Relaxed surfaces of MoAgCsS4 (I-4)

Miller indices refer to the conventional cell with roughly a = 8.3 Å, c = 5.8 Å. A slab's termination, or an adsorbate's site, needn't be the most stable one. Unless it was free, the lattice is the bulk crystal's, which may come from another functional.

A (100) slab (4 Ag, 4 Cs, 4 Mo and 16 S atoms), relaxed in r2SCAN+rVV10:
28
Lattice="5.7531 0 0 0 8.1551 0 0 0 31.8909" pbc="T T F"
S 4.541 7.31 8.169
S 1.196 1.669 8.925
Mo 0.005 0.017 9.784
Ag 2.876 0.031 9.825
Cs 4.27 4.093 9.874
S 1.206 6.515 10.647
S 4.578 0.882 11.454
S 1.679 3.2 12.284
S 4.082 5.714 13.033
Ag 0.003 4.078 13.93
Mo 2.881 4.079 13.921
Cs 1.44 8.147 13.869
S 4.073 2.44 14.805
S 1.688 4.967 15.558
S 4.565 7.266 16.333
S 1.196 1.638 17.086
Ag 2.88 0 17.961
Cs 4.317 4.086 18.022
Mo 0.004 8.154 17.97
S 1.205 6.519 18.857
S 4.556 0.877 19.607
S 1.701 3.196 20.437
S 4.083 5.718 21.243
Cs 1.394 8.14 22.017
Ag 0 4.046 22.066
Mo 2.882 4.061 22.107
S 4.072 2.408 22.966
S 1.665 4.923 23.722

A (130) slab (8 Ag, 8 Cs, 8 Mo and 32 S atoms), relaxed in r2SCAN+rVV10 with the first 18 atoms held:
56
Lattice="11.5063 0 0 2.8766 12.8944 0 0 0 26.824" pbc="T T F"
Mo 2.877 5.158 12.123
Ag 5.753 5.158 12.123
Mo 8.63 5.158 12.123
Ag 11.506 5.158 12.123
S 4.557 11.592 13.348
S 10.31 11.592 13.348
Cs 4.315 1.289 13.412
Cs 10.068 1.289 13.412
S 4.073 6.511 13.399
S 9.826 6.511 13.399
S 6.95 8.962 13.425
S 12.703 8.962 13.425
S 1.68 3.881 13.476
S 7.433 3.881 13.476
Ag 2.877 10.315 14.701
Mo 5.753 10.315 14.701
Ag 8.63 10.315 14.701
Mo 11.506 10.315 14.701
S 4.593 1.178 8.184
S 10.165 1.218 8.205
S 4.045 11.572 8.231
S 9.796 11.397 8.301
Cs 7.197 3.591 8.488
Ag 2.83 0.034 9.545
Mo 8.585 12.755 9.546
Mo 14.328 12.885 9.508
Ag 11.46 12.747 9.587
S 7.431 6.425 10.732
S 1.116 1.376 10.77
S 4.082 3.817 10.844
S 1.682 6.446 10.776
S 6.897 1.186 10.884
S 9.824 3.798 10.869
Cs 10.124 9.036 10.908
Cs 4.326 9.093 10.871
S 7.323 11.508 10.873
S 13.203 11.55 10.904
S 6.9 1.391 15.938
S 10.338 3.932 15.92
S 4.441 3.953 15.949
Cs 7.196 6.442 15.897
Cs 1.497 6.375 15.97
S 6.959 11.656 15.979
S 12.701 11.676 15.955
S 1.117 1.202 16.059
S 4.56 9.03 16.051
S 10.306 9.047 16.092
Ag 8.586 2.735 17.226
Ag 2.833 2.535 17.29
Mo 11.454 2.592 17.318
Mo 5.711 2.714 17.276
Cs 10.079 11.881 18.336
S 6.92 4.081 18.513
S 4.602 1.397 18.645
S 10.16 1.368 18.618
S 1.173 3.898 18.6

A (110) slab (6 Ag, 6 Cs, 6 Mo and 24 S atoms), relaxed in r2SCAN+rVV10 with the first 20 atoms held:
42
Lattice="6.4442 0 0 1.308 10.2963 0 0 0 33.6796" pbc="T T F"
S 5.43 0.831 12.855
S 2.862 5.979 12.855
Cs 1.938 2.574 13.957
Cs 5.814 7.722 13.957
S 5.106 3.884 15.058
S 2.538 9.032 15.058
S 4.1 0.708 16.303
S 1.532 5.856 16.303
Ag 0 0 16.84
Mo 5.16 2.574 16.84
Ag 3.876 5.148 16.84
Mo 2.592 7.722 16.84
S 0.844 2.299 17.376
S 4.72 7.447 17.376
S 4.146 3.405 18.621
S 1.578 8.553 18.621
Cs 3.222 0 19.723
Cs 0.654 5.148 19.723
S 6.39 1.31 20.825
S 3.822 6.458 20.825
Cs 3.229 0.064 8.514
S 6.426 1.302 9.293
S 3.799 6.517 9.29
S 2.878 3.276 10.506
S 6.676 8.445 10.556
Mo 3.884 5.175 11.044
Ag 5.231 2.616 11.1
Ag 2.553 7.71 11.097
Mo 1.311 10.293 11.093
S 6.012 4.939 11.575
S 3.421 9.995 11.687
S 6.717 8.445 21.998
S 2.763 3.3 22.1
Mo 0.025 0.007 22.601
Ag 5.097 2.543 22.604
Mo 3.83 5.149 22.622
Ag 2.611 7.742 22.561
S 3.46 10.014 23.139
S 5.95 4.849 23.155
S 5.444 0.797 24.385
S 2.816 6.039 24.398
Cs 5.794 7.739 25.16

A (310) slab (4 Ag, 4 Cs, 4 Mo and 16 S atoms), relaxed in r2SCAN+rVV10 with the first 11 atoms held:
28
Lattice="5.7531 0 0 2.8766 12.8944 0 0 0 27.7835" pbc="T T F"
S 6.95 9.57 12.285
Ag 2.877 7.737 12.602
Mo 5.753 7.737 12.602
S 6.95 5.903 12.919
S 1.68 2.262 13.348
Cs 4.315 11.605 13.892
S 4.557 8.054 14.436
S 4.073 4.412 14.864
Mo 2.877 2.579 15.181
Ag 5.753 2.579 15.181
S 4.073 0.745 15.498
S 7.471 12.836 8.353
S 1.257 2.027 9.915
Ag 2.919 0.133 10.183
Mo 0.047 0.169 10.152
S 4.103 11.221 10.39
S 4.558 7.444 10.786
Cs 4.189 3.895 11.195
S 4.608 0.421 12.032
S 7.498 9.984 16.043
Cs 7.196 6.489 16.287
S 1.676 2.903 17.053
S 4.148 12.062 17.597
Mo 2.927 10.224 17.891
Ag 5.797 10.187 17.858
S 4.099 8.372 18.162
Cs 4.273 1.06 18.802
S 7.465 10.533 19.712
